Relaxed structures: ZrSi2 on Si(110), with segregated Er

The contact is strained to fit the semiconductor's face, in one or more orientations, and the learned potential PET-MAD chose the terminations. DFT then relaxed each cell, with the semiconductor's middle held.

A periodic cell with two interfaces (Er4Si174Zr32), relaxed in r2SCAN:
210
Lattice="7.6929 0 0 0 10.8794 0 1.9016 4.492 47.7688" pbc="T T T"
Si 1.923 2.72 0
Si 5.77 2.72 0
Si 0 4.08 0
Si 3.846 4.08 0
Si 1.923 8.159 0
Si 5.77 8.159 0
Si 0 9.519 0
Si 3.846 9.519 0
Si 1.923 1.36 1.923
Si 5.77 1.36 1.923
Si 3.846 5.44 1.923
Si 7.693 5.44 1.923
Si 1.923 6.8 1.923
Si 5.77 6.8 1.923
Si 3.846 10.879 1.923
Si 7.693 10.879 1.923
Si 1.923 2.72 3.846
Si 5.77 2.72 3.846
Si 3.846 4.08 3.846
Si 7.693 4.08 3.846
Si 1.923 8.159 3.846
Si 5.77 8.159 3.846
Si 3.846 9.519 3.846
Si 7.693 9.519 3.846
Si 1.921 1.355 5.778
Si 5.766 1.355 5.778
Si 3.844 5.437 5.786
Si 7.69 5.443 5.777
Si 1.922 6.802 5.772
Si 5.765 6.802 5.772
Si 3.843 10.871 5.766
Si 7.69 10.871 5.77
Si 1.92 2.719 7.707
Si 5.763 2.719 7.707
Si 3.842 4.07 7.717
Si 7.688 4.065 7.694
Si 1.919 8.143 7.708
Si 5.765 8.143 7.708
Si 3.842 9.518 7.694
Si 7.688 9.519 7.699
Si 7.686 5.379 9.647
Si 1.921 6.731 9.613
Si 5.759 6.731 9.613
Si 3.839 10.926 9.579
Si 7.686 10.923 9.589
Si 1.916 1.404 9.66
Si 5.763 1.404 9.659
Si 3.84 5.364 9.694
Si 1.916 8.203 11.424
Si 5.758 8.204 11.424
Si 3.837 9.54 11.449
Si 7.684 9.541 11.465
Si 7.684 4.05 11.637
Si 1.92 2.649 11.7
Si 5.755 2.648 11.7
Si 3.838 4.056 11.711
Si 7.682 5.738 13.404
Si 3.836 5.612 13.549
Si 1.963 7.146 13.505
Si 5.708 7.146 13.505
Si 3.836 10.649 13.492
Si 7.682 10.67 13.503
Si 1.92 12.097 13.621
Si 5.752 12.097 13.621
Si 7.682 3.77 14.669
Si 3.834 4.125 15.515
Er 1.921 9.614 15.561
Er 5.748 9.614 15.561
Zr 1.829 5.88 15.882
Zr 5.84 5.88 15.881
Zr 1.867 2.404 16.138
Zr 5.803 2.405 16.138
Si 3.835 7.692 16.605
Si 7.681 7.736 16.651
Si 7.681 11.418 16.698
Si 3.835 11.464 16.668
Si 7.681 4.163 16.981
Si 3.834 5.754 17.95
Si 3.834 2.459 18.133
Si 3.834 9.57 18.051
Si 7.681 9.574 18.174
Si 7.681 6.025 18.348
Si 7.681 2.273 18.378
Zr 1.962 7.751 18.976
Zr 5.707 7.751 18.976
Zr 1.951 11.37 19.023
Zr 5.717 11.37 19.022
Zr 1.893 4.143 19.077
Zr 5.776 4.143 19.077
Si 3.834 7.752 21.118
Si 7.681 7.76 21.118
Si 1.915 9.569 21.138
Si 5.753 9.569 21.138
Si 3.834 11.382 21.136
Si 7.68 11.384 21.135
Si 1.921 2.298 21.177
Si 5.748 2.298 21.177
Si 3.834 4.138 21.158
Si 7.681 4.142 21.16
Si 1.927 5.967 21.158
Si 5.741 5.967 21.158
Zr 3.834 2.313 23.308
Zr 7.681 2.309 23.303
Zr 3.834 5.951 23.31
Zr 7.681 5.955 23.301
Zr 3.834 9.566 23.297
Zr 7.681 9.568 23.286
Si 1.909 4.129 24.062
Si 5.761 4.129 24.062
Si 1.911 7.761 24.06
Si 5.758 7.761 24.06
Si 1.913 11.377 24.061
Si 5.756 11.377 24.06
Si 1.909 5.945 25.63
Si 5.76 5.945 25.63
Si 1.912 9.571 25.632
Si 5.757 9.571 25.632
Si 1.911 13.189 25.629
Si 5.758 13.189 25.629
Zr 3.835 4.124 26.381
Zr 7.681 4.123 26.387
Zr 3.835 7.763 26.385
Zr 7.681 7.766 26.393
Zr 3.835 11.378 26.393
Zr 7.681 11.376 26.406
Si 1.921 4.109 28.515
Si 5.748 4.108 28.515
Si 3.835 5.947 28.535
Si 7.681 5.95 28.533
Si 1.928 7.777 28.535
Si 5.741 7.778 28.535
Si 3.835 9.56 28.575
Si 7.681 9.57 28.574
Si 1.915 11.377 28.552
Si 5.754 11.377 28.552
Si 3.835 13.194 28.553
Si 7.681 13.192 28.557
Zr 1.894 5.949 30.617
Zr 5.774 5.949 30.617
Zr 1.962 9.557 30.716
Zr 5.707 9.558 30.717
Zr 1.951 13.177 30.668
Zr 5.718 13.177 30.669
Si 7.681 4.078 31.317
Si 7.681 7.831 31.347
Si 7.681 11.379 31.521
Si 3.834 4.263 31.561
Si 3.834 11.376 31.64
Si 3.834 7.564 31.737
Si 7.68 5.967 32.713
Si 7.68 9.54 33.044
Si 7.68 13.221 32.997
Si 3.834 13.267 33.026
Si 3.834 9.496 33.088
Zr 1.866 4.206 33.557
Zr 5.802 4.206 33.558
Zr 1.83 7.682 33.811
Zr 5.837 7.682 33.812
Er 1.921 11.415 34.132
Er 5.746 11.415 34.133
Si 3.834 5.925 34.177
Si 7.68 5.571 35.025
Si 3.832 7.406 36.147
Si 1.918 13.891 36.073
Si 5.75 13.891 36.073
Si 1.96 8.94 36.191
Si 5.704 8.94 36.191
Si 3.834 12.442 36.205
Si 7.68 12.464 36.192
Si 7.679 7.534 36.294
Si 1.914 4.436 37.998
Si 5.749 4.436 37.998
Si 3.832 5.845 37.984
Si 7.678 5.838 38.057
Si 3.832 11.33 38.245
Si 7.678 11.329 38.227
Si 1.911 9.993 38.273
Si 5.753 9.993 38.273
Si 3.83 7.147 40.006
Si 1.906 14.066 40.037
Si 5.753 14.066 40.037
Si 7.676 7.159 40.051
Si 1.91 8.514 40.081
Si 5.75 8.513 40.081
Si 3.829 12.709 40.117
Si 7.676 12.704 40.106
Si 1.908 4.496 41.992
Si 5.748 4.496 41.992
Si 7.674 5.839 42.002
Si 3.828 5.85 41.984
Si 1.905 9.921 41.988
Si 5.75 9.921 41.988
Si 3.828 11.297 42
Si 7.674 11.297 41.996
Si 3.825 7.212 43.922
Si 7.671 7.212 43.922
Si 1.902 8.572 43.922
Si 5.748 8.572 43.922
Si 3.825 12.652 43.922
Si 7.671 12.652 43.922
Si 1.902 14.011 43.922
Si 5.748 14.011 43.922
Si 1.902 4.492 45.846
Si 5.748 4.492 45.846
Si 3.825 5.852 45.846
Si 7.671 5.852 45.846
Si 1.902 9.932 45.846
Si 5.748 9.932 45.846
Si 3.825 11.292 45.846
Si 7.671 11.292 45.846

A periodic cell with two interfaces (Er4Si148Zr20), relaxed in r2SCAN:
172
Lattice="7.6929 0 0 0 10.8794 0 -3.3622 -1.8166 39.0975" pbc="T T T"
Si 1.923 2.72 0
Si 5.77 2.72 0
Si 0 4.08 0
Si 3.846 4.08 0
Si 1.923 8.159 0
Si 5.77 8.159 0
Si 0 9.519 0
Si 3.846 9.519 0
Si 0 0 1.923
Si 3.846 0 1.923
Si 1.923 1.36 1.923
Si 5.77 1.36 1.923
Si 0 5.44 1.923
Si 3.846 5.44 1.923
Si 1.923 6.8 1.923
Si 5.77 6.8 1.923
Si 1.923 2.72 3.846
Si 5.77 2.72 3.846
Si 0 4.08 3.846
Si 3.846 4.08 3.846
Si 1.923 8.159 3.846
Si 5.77 8.159 3.846
Si 0 9.519 3.846
Si 3.846 9.519 3.846
Si 5.778 1.318 5.738
Si 3.837 5.483 5.747
Si 0.016 -0.039 5.79
Si 3.83 -0.02 5.768
Si 1.916 1.364 5.789
Si -0.002 5.466 5.762
Si 1.911 6.827 5.82
Si 5.77 6.819 5.779
Si 5.77 2.775 7.563
Si 3.866 4.108 7.632
Si 1.918 2.805 7.67
Si -0.019 4.134 7.689
Si 0.01 9.478 7.735
Si 3.812 9.453 7.666
Si 5.765 8.123 7.752
Si 1.912 8.08 7.86
Si 3.78 0.118 9.402
Si 5.711 1.404 9.412
Si -0.016 0.162 9.479
Si 1.892 1.494 9.602
Si 3.892 5.317 9.639
Si -0.024 5.371 9.711
Si 5.762 6.779 9.716
Si 1.965 6.619 9.815
Si 5.677 2.513 11.442
Si 3.89 9.919 11.396
Si -0.075 3.863 11.54
Si 5.791 8.412 11.466
Si -0.196 10.088 11.565
Si 3.765 4.102 11.664
Si 1.927 2.485 11.763
Si 2.276 6.863 12.187
Si 1.831 9.169 12.315
Si 6.206 0.394 13.264
Si 6.278 4.144 13.497
Si 6.327 7.626 13.583
Zr 4.277 2.247 13.747
Zr 4.254 5.88 13.854
Zr 4.219 9.392 13.902
Er 1.26 0.399 14.275
Er 1.298 4.118 14.252
Zr 1.22 7.681 14.616
Si -0.864 2.218 14.961
Si -0.917 9.506 15.039
Si -0.847 5.844 15.12
Si 3.897 0.423 15.747
Si 3.939 4.042 15.757
Si 3.9 7.66 15.851
Si 2.411 2.248 16.07
Si 2.44 5.85 16.142
Si 2.415 9.493 16.162
Si -0.388 0.44 16.835
Si -0.374 4.024 16.872
Si -0.412 7.698 16.89
Zr 5.199 2.229 17.341
Zr 5.194 5.845 17.392
Zr 5.179 9.508 17.384
Zr 2.109 0.438 18.119
Zr 2.125 4.038 18.126
Zr 2.114 7.681 18.155
Si 0 2.234 18.634
Si 0.021 5.855 18.644
Si 0.005 9.508 18.65
Si 4.846 0.432 19.36
Si 4.838 4.039 19.358
Si 4.839 7.687 19.369
Si 3.342 2.229 19.726
Si 3.352 5.863 19.731
Si 3.345 9.506 19.738
Si 0.486 0.425 20.454
Si 0.48 4.043 20.456
Si 0.48 7.695 20.451
Zr -1.622 5.856 20.945
Zr -1.638 2.23 20.96
Zr -1.618 9.51 20.98
Zr 2.983 0.424 21.748
Zr 2.989 4.029 21.707
Zr 3.005 7.699 21.715
Si 0.862 2.221 22.216
Si 0.905 5.883 22.205
Si 0.882 9.507 22.268
Si -1.928 7.685 22.933
Si -1.919 0.44 23.023
Si -1.948 4.043 22.954
Si 4.283 5.85 23.245
Si 4.246 2.232 23.335
Si 4.285 9.496 23.351
Si 1.336 4.036 23.973
Si 1.355 0.41 24.134
Si 1.405 7.704 24.06
Zr -0.729 5.872 24.483
Er -0.807 2.308 24.838
Er -0.768 9.472 24.818
Zr 3.93 4.069 25.243
Zr 3.962 7.581 25.191
Zr 3.907 0.447 25.35
Si 1.858 5.818 25.511
Si 1.902 2.338 25.594
Si 1.981 9.475 25.84
Si -1.343 7.37 26.774
Si -1.798 5.065 26.91
Si -1.437 0.679 27.334
Si 4.421 2.294 27.434
Si 0.683 8.288 27.532
Si 0.561 2.059 27.553
Si 2.378 6.6 27.631
Si 2.504 0.714 27.655
Si 4.285 8.091 27.708
Si -1.483 4.815 29.283
Si 0.504 3.564 29.385
Si 2.412 4.968 29.382
Si -1.407 -0.315 29.493
Si 4.285 3.51 29.457
Si 0.501 9.233 29.619
Si 2.468 -0.405 29.68
Si 4.398 9.186 29.693
Si -1.427 6.271 31.239
Si 2.412 6.313 31.345
Si -1.435 0.994 31.426
Si 0.503 2.322 31.407
Si 4.365 7.644 31.432
Si 0.475 7.669 31.363
Si 2.408 0.965 31.531
Si 4.311 2.3 31.464
Si -1.431 -0.449 33.307
Si 0.486 3.652 33.335
Si -1.427 5.013 33.277
Si 2.407 5.006 33.317
Si 0.469 9.029 33.309
Si 4.347 9.047 33.331
Si 2.4 -0.493 33.356
Si 4.34 3.67 33.352
Si -1.439 0.903 35.251
Si 2.408 0.903 35.251
Si 0.484 2.263 35.251
Si 4.331 2.263 35.251
Si -1.439 6.343 35.251
Si 2.408 6.343 35.251
Si 0.484 7.703 35.251
Si 4.331 7.703 35.251
Si -1.439 -0.457 37.174
Si 2.408 -0.457 37.174
Si 0.484 3.623 37.174
Si 4.331 3.623 37.174
Si -1.439 4.983 37.174
Si 2.408 4.983 37.174
Si 0.484 9.063 37.174
Si 4.331 9.063 37.174

A periodic cell with two interfaces (Er4Si150Zr20), relaxed in r2SCAN:
174
Lattice="0 5.4397 0 -15.3857 0 0 -0.0146 2.5961 40.1568" pbc="T T T"
Si -13.462 2.72 0
Si -9.616 2.72 0
Si -5.77 2.72 0
Si -1.923 2.72 0
Si -11.539 4.08 0
Si -7.693 4.08 0
Si -3.846 4.08 0
Si 0 4.08 0
Si -13.462 1.36 1.923
Si -9.616 1.36 1.923
Si -5.77 1.36 1.923
Si -1.923 1.36 1.923
Si -11.539 5.44 1.923
Si -7.693 5.44 1.923
Si -3.846 5.44 1.923
Si 0 5.44 1.923
Si -13.462 2.72 3.846
Si -9.616 2.72 3.846
Si -5.77 2.72 3.846
Si -1.923 2.72 3.846
Si -11.539 4.08 3.846
Si -7.693 4.08 3.846
Si -3.846 4.08 3.846
Si 0 4.08 3.846
Si -9.633 1.335 5.756
Si -5.757 1.334 5.753
Si -13.471 1.379 5.789
Si -1.918 1.379 5.788
Si -11.556 5.432 5.77
Si -7.695 5.432 5.758
Si -3.833 5.432 5.768
Si -0.002 5.457 5.795
Si -7.694 3.98 7.601
Si -9.626 2.678 7.677
Si -5.764 2.675 7.672
Si -13.489 2.764 7.71
Si -1.903 2.762 7.71
Si -11.532 4.069 7.695
Si -3.86 4.067 7.689
Si -0.004 4.138 7.762
Si -7.695 5.254 9.515
Si -9.531 1.276 9.561
Si -5.859 1.278 9.556
Si -11.554 5.494 9.557
Si -3.839 5.484 9.555
Si -13.448 1.463 9.656
Si -1.948 1.458 9.655
Si -0.003 5.471 9.754
Si -8.855 2.154 11.629
Si -6.514 2.178 11.62
Si -11.843 4.502 11.631
Si -3.556 4.467 11.618
Si -7.705 4.304 11.686
Si -13.124 2.414 11.805
Si -2.239 2.401 11.807
Si -14.179 4.603 11.889
Si -1.224 4.603 11.881
Er -10.298 3.347 13.704
Er -5.098 3.355 13.711
Zr -7.692 6.124 13.816
Zr -0.01 3.297 13.882
Zr -12.851 6.011 13.887
Zr -2.547 5.991 13.888
Si -7.699 3.377 14.643
Si -0.005 6.032 14.631
Si -10.267 6.065 14.615
Si -5.13 6.07 14.638
Si -12.861 3.304 14.687
Si -2.533 3.304 14.681
Si -8.984 1.973 16.11
Si -11.539 4.708 16.142
Si -6.41 4.698 16.134
Si -14.117 1.959 16.193
Si -3.847 1.963 16.164
Si -1.278 4.706 16.187
Zr -11.539 1.972 16.988
Zr -6.415 1.972 16.965
Zr -1.281 1.974 16.999
Zr -14.102 4.699 17.004
Zr -8.976 4.692 16.971
Zr -3.852 4.697 16.988
Si -15.386 3.336 19.131
Si -12.824 3.317 19.126
Si -10.262 3.349 19.106
Si -7.7 3.329 19.101
Si -5.133 3.323 19.102
Si -2.566 3.342 19.131
Si -10.264 6.029 19.111
Si -2.567 6.032 19.122
Si -15.387 6.053 19.141
Si -12.822 6.077 19.121
Si -7.698 6.053 19.091
Si -5.132 6.073 19.11
Zr -8.984 1.968 21.229
Zr -3.849 1.97 21.244
Zr -11.548 4.694 21.244
Zr -6.419 4.692 21.233
Zr -14.111 1.975 21.262
Zr -1.285 4.695 21.267
Si -6.422 1.961 22.044
Si -8.97 4.709 22.038
Si -11.547 1.959 22.09
Si -1.29 1.97 22.099
Si -14.102 4.696 22.124
Si -3.853 4.704 22.068
Si -10.227 3.368 23.545
Si -15.388 3.294 23.591
Si -5.168 3.366 23.552
Si -12.82 6.047 23.619
Si -2.572 6.039 23.595
Si -7.695 6.077 23.6
Zr -7.691 3.373 24.348
Zr -10.235 6.101 24.344
Zr -5.153 6.119 24.344
Zr -0.01 5.987 24.418
Er -12.789 3.325 24.529
Er -2.603 3.315 24.523
Si -8.908 2.072 26.343
Si -6.477 2.071 26.348
Si -9.97 4.258 26.427
Si -5.459 4.272 26.424
Si -15.386 2.371 26.549
Si -11.244 2.167 26.601
Si -4.144 2.205 26.615
Si -14.233 4.519 26.606
Si -1.189 4.498 26.614
Si -7.702 6.642 28.473
Si -9.645 5.211 28.575
Si -5.754 5.217 28.575
Si -13.561 5.401 28.673
Si -1.844 5.399 28.678
Si -11.537 6.621 28.677
Si -3.864 6.631 28.68
Si -0.011 6.864 28.722
Si -7.701 2.539 30.46
Si -11.561 2.609 30.539
Si -3.842 2.609 30.545
Si -9.603 3.91 30.519
Si -5.8 3.911 30.518
Si -0.01 2.699 30.638
Si -13.465 4.003 30.559
Si -1.94 4.005 30.565
Si -9.623 5.297 32.438
Si -5.783 5.296 32.438
Si -7.702 6.65 32.418
Si -13.46 5.348 32.479
Si -1.948 5.349 32.483
Si -11.534 6.689 32.466
Si -3.873 6.69 32.47
Si -0.011 6.694 32.488
Si -11.54 2.602 34.391
Si -7.706 2.584 34.359
Si -3.87 2.603 34.393
Si -0.011 2.609 34.402
Si -13.467 3.961 34.386
Si -9.621 3.959 34.38
Si -5.79 3.958 34.381
Si -1.942 3.961 34.387
Si -13.477 5.316 36.31
Si -9.631 5.316 36.31
Si -5.784 5.316 36.31
Si -1.938 5.316 36.31
Si -11.554 6.676 36.31
Si -7.708 6.676 36.31
Si -3.861 6.676 36.31
Si -0.015 6.676 36.31
Si -11.554 2.596 38.234
Si -7.708 2.596 38.234
Si -3.861 2.596 38.234
Si -0.015 2.596 38.234
Si -13.477 3.956 38.234
Si -9.631 3.956 38.234
Si -5.784 3.956 38.234
Si -1.938 3.956 38.234

A periodic cell with two interfaces (Er4Si158Zr24), relaxed in r2SCAN:
186
Lattice="7.6929 5.4397 0 -7.6929 5.4397 0 -2.9934 0.2235 42.1352" pbc="T T T"
Si -1.923 2.72 0
Si 1.923 2.72 0
Si -3.846 4.08 0
Si 0 4.08 0
Si 3.846 4.08 0
Si -1.923 8.159 0
Si 1.923 8.159 0
Si 0 9.519 0
Si -1.923 1.36 1.923
Si -7.693 5.44 1.923
Si -3.846 5.44 1.923
Si 0 5.44 1.923
Si 3.846 5.44 1.923
Si -5.77 6.8 1.923
Si -1.923 6.8 1.923
Si 1.923 6.8 1.923
Si -1.923 2.72 3.846
Si 1.923 2.72 3.846
Si -3.846 4.08 3.846
Si 0 4.08 3.846
Si 3.846 4.08 3.846
Si -1.923 8.159 3.846
Si 1.923 8.159 3.846
Si 0 9.519 3.846
Si 1.907 6.784 5.736
Si -1.944 1.361 5.772
Si -7.734 5.431 5.796
Si -3.84 5.449 5.77
Si -0.011 5.426 5.778
Si 3.84 5.423 5.787
Si -5.784 6.779 5.769
Si -1.924 6.807 5.79
Si 1.867 8.254 7.55
Si -1.937 2.702 7.711
Si 1.929 2.675 7.705
Si 0.009 4.026 7.681
Si 3.843 4.047 7.721
Si -3.855 4.076 7.682
Si -1.959 8.083 7.783
Si -0.08 9.539 7.758
Si 1.868 6.895 9.374
Si 3.775 5.578 9.525
Si 0.018 5.393 9.568
Si -5.777 6.754 9.633
Si -1.93 1.418 9.696
Si -3.995 5.224 9.744
Si -7.731 5.443 9.734
Si -1.999 6.593 9.688
Si -4.433 3.4 11.335
Si 1.904 2.719 11.513
Si -2.022 3.018 11.485
Si 3.297 4.633 11.601
Si -1.757 7.922 11.605
Si 0.073 4.254 11.718
Si -0.128 9.599 11.731
Zr 1.004 6.972 11.883
Si -5.778 3.584 13.375
Er -3.345 5.205 13.394
Er 4.251 6.92 13.445
Si 1.837 5.052 13.537
Si -5.764 6.961 13.544
Si -1.144 3.282 13.74
Si -1.143 6.995 13.731
Zr -3.417 8.766 13.673
Si -1.178 10.548 13.659
Si -4.245 3.378 15.34
Zr 1.081 7.008 15.342
Si -1.164 1.503 15.389
Zr -6.636 5.2 15.438
Si -1.16 5.16 15.365
Si 3.396 5.166 15.422
Si -4.299 6.964 15.404
Si -1.152 8.823 15.371
Zr 1.052 3.328 15.469
Si -1.158 3.339 17.249
Si -5.728 3.361 17.208
Zr -3.351 5.164 17.206
Si 1.893 5.179 17.24
Si -1.137 6.976 17.229
Zr 4.327 6.988 17.232
Zr -3.364 8.793 17.234
Si -5.773 6.974 17.264
Si -1.149 10.612 17.257
Si -1.157 5.167 19.045
Si 3.461 5.171 19.048
Zr 1.048 6.989 19.041
Si -1.157 8.791 19.048
Si -1.166 1.536 19.056
Si -4.225 3.361 19.055
Zr 1.042 3.357 19.069
Zr -6.642 5.158 19.079
Si -4.224 6.971 19.06
Zr -3.352 1.539 20.881
Si -5.74 3.339 20.883
Si -1.16 3.358 20.883
Zr -3.349 5.169 20.898
Si 1.944 5.173 20.875
Si -5.76 6.986 20.883
Si -1.157 6.982 20.877
Zr -3.354 8.792 20.88
Si -1.158 10.603 20.877
Si -1.165 1.539 22.711
Si -4.209 3.348 22.723
Zr 1.029 3.366 22.682
Zr -6.647 5.158 22.684
Si -1.172 5.168 22.732
Si 3.468 5.162 22.7
Si -4.232 6.99 22.726
Zr 1.037 6.97 22.697
Si -1.16 8.784 22.711
Zr -3.367 1.516 24.535
Si -5.757 3.306 24.514
Si -1.177 3.378 24.514
Si -8.843 5.154 24.456
Si 1.947 5.165 24.517
Si -5.821 7.017 24.49
Si -1.157 6.971 24.536
Zr -3.377 5.177 24.602
Zr -3.369 8.805 24.554
Zr -6.627 5.141 26.198
Si -1.169 1.544 26.332
Zr 1.026 3.389 26.335
Si -4.306 3.297 26.418
Si 3.357 5.17 26.406
Si -4.448 7.04 26.422
Zr 1.041 6.964 26.377
Si -1.132 8.776 26.361
Si -1.143 5.175 26.461
Si -8.847 5.217 27.91
Si -1.181 3.25 28.043
Zr -3.286 8.854 28.127
Er -3.437 5.251 28.243
Si -1.11 7.097 28.206
Si -5.778 3.183 28.292
Si 1.816 5.173 28.338
Er -3.399 1.436 28.417
Si -5.736 7.408 28.425
Si -6.759 5.384 28.941
Si -1.11 8.261 30.427
Si -1.057 3.127 30.482
Si 0.957 4.387 30.498
Si -4.822 3.072 30.631
Si -4.891 8.354 30.606
Si -3.009 9.801 30.588
Si -2.932 4.478 30.807
Si -6.879 4.168 30.864
Si -1.034 1.637 32.391
Si 0.877 5.69 32.458
Si 4.751 5.686 32.501
Si -4.917 6.997 32.524
Si -1.078 7.026 32.464
Si 2.817 7.002 32.461
Si -6.866 5.682 32.625
Si -2.987 5.706 32.714
Si -4.898 2.94 34.414
Si -1.055 2.949 34.386
Si 0.855 4.329 34.402
Si -4.917 8.412 34.411
Si -1.052 8.386 34.408
Si -2.969 9.75 34.424
Si -6.828 4.297 34.5
Si -2.98 4.292 34.536
Si -1.059 1.592 36.337
Si 2.779 7.018 36.349
Si -6.827 5.677 36.389
Si -2.988 5.679 36.407
Si 0.853 5.662 36.352
Si 4.71 5.664 36.358
Si -4.909 7.044 36.35
Si -1.064 7.031 36.35
Si -4.917 2.943 38.289
Si -1.07 2.943 38.289
Si -6.84 4.303 38.289
Si -2.993 4.303 38.289
Si 0.853 4.303 38.289
Si -4.917 8.383 38.289
Si -1.07 8.383 38.289
Si -2.993 9.743 38.289
Si -1.07 1.583 40.212
Si -6.84 5.663 40.212
Si -2.993 5.663 40.212
Si 0.853 5.663 40.212
Si 4.699 5.663 40.212
Si -4.917 7.023 40.212
Si -1.07 7.023 40.212
Si 2.776 7.023 40.212
